Relaxed point defects in AgInTe2 (I-42d)

Each is one defect in a periodic cell, named by the atoms that it adds and removes. Nearby atoms may have rearranged, and its site needn't be the most stable one. Unless it was free, the lattice is the bulk crystal's, which may come from another functional.

Ag in place of one Te atom (Ag13In12Te23, charge +1), loosely relaxed in r2SCAN+rVV10:
48
Lattice="3.2385 -9.7155 -6.3786 3.2385 9.7155 -6.3786 9.7155 -3.2385 6.3786" pbc="T T T"
Ag 6.536 -3.3 -9.464
Ag 6.292 3.43 -9.435
Te 8.139 -1.617 -7.985
Te 4.911 1.591 -7.999
Te 4.886 -4.89 -7.915
Ag 9.728 -3.278 -6.393
In 12.903 -0.014 -6.398
Ag 3.286 3.211 -6.401
Ag 9.75 3.191 -6.355
In 6.519 -0.032 -6.337
In 6.521 6.433 -6.333
In 6.304 -6.656 -6.203
Te 8.052 -4.881 -4.85
Te 4.815 -1.618 -4.781
Te 11.283 -1.628 -4.781
Te 4.834 4.828 -4.763
Ag 4.502 -8.117 -4.728
Te 14.645 -4.917 -4.684
Te 8.111 1.637 -4.744
In 6.349 -9.602 -3.325
Ag 9.658 -6.45 -3.226
In 6.5 -3.223 -3.205
In 12.935 -3.248 -3.197
Ag 3.276 0.037 -3.186
Ag 9.714 0.012 -3.175
In 6.447 3.219 -3.115
Te 8.065 -8.084 -1.653
Te 11.383 -11.324 -1.576
Te 4.912 -4.91 -1.596
Te 11.311 -4.895 -1.623
Te 1.702 -1.595 -1.573
Te 8.097 -1.581 -1.587
Te 11.374 1.578 -1.598
Te 8.136 4.878 -1.588
Te 4.813 1.585 -1.5
Ag 12.983 -6.447 -0.066
Ag 12.789 6.285 -0.123
In 9.722 -3.232 -0.007
Ag 6.478 -0.018 0.028
In 9.752 3.218 0.004
Te 11.365 -8.068 1.513
Te 8.076 -4.853 1.601
Te 4.866 -1.597 1.644
Te 11.391 -1.623 1.579
Te 8.07 1.636 1.602
In 9.739 -6.457 3.21
Ag 6.516 -3.218 3.206
In 9.759 0.026 3.156
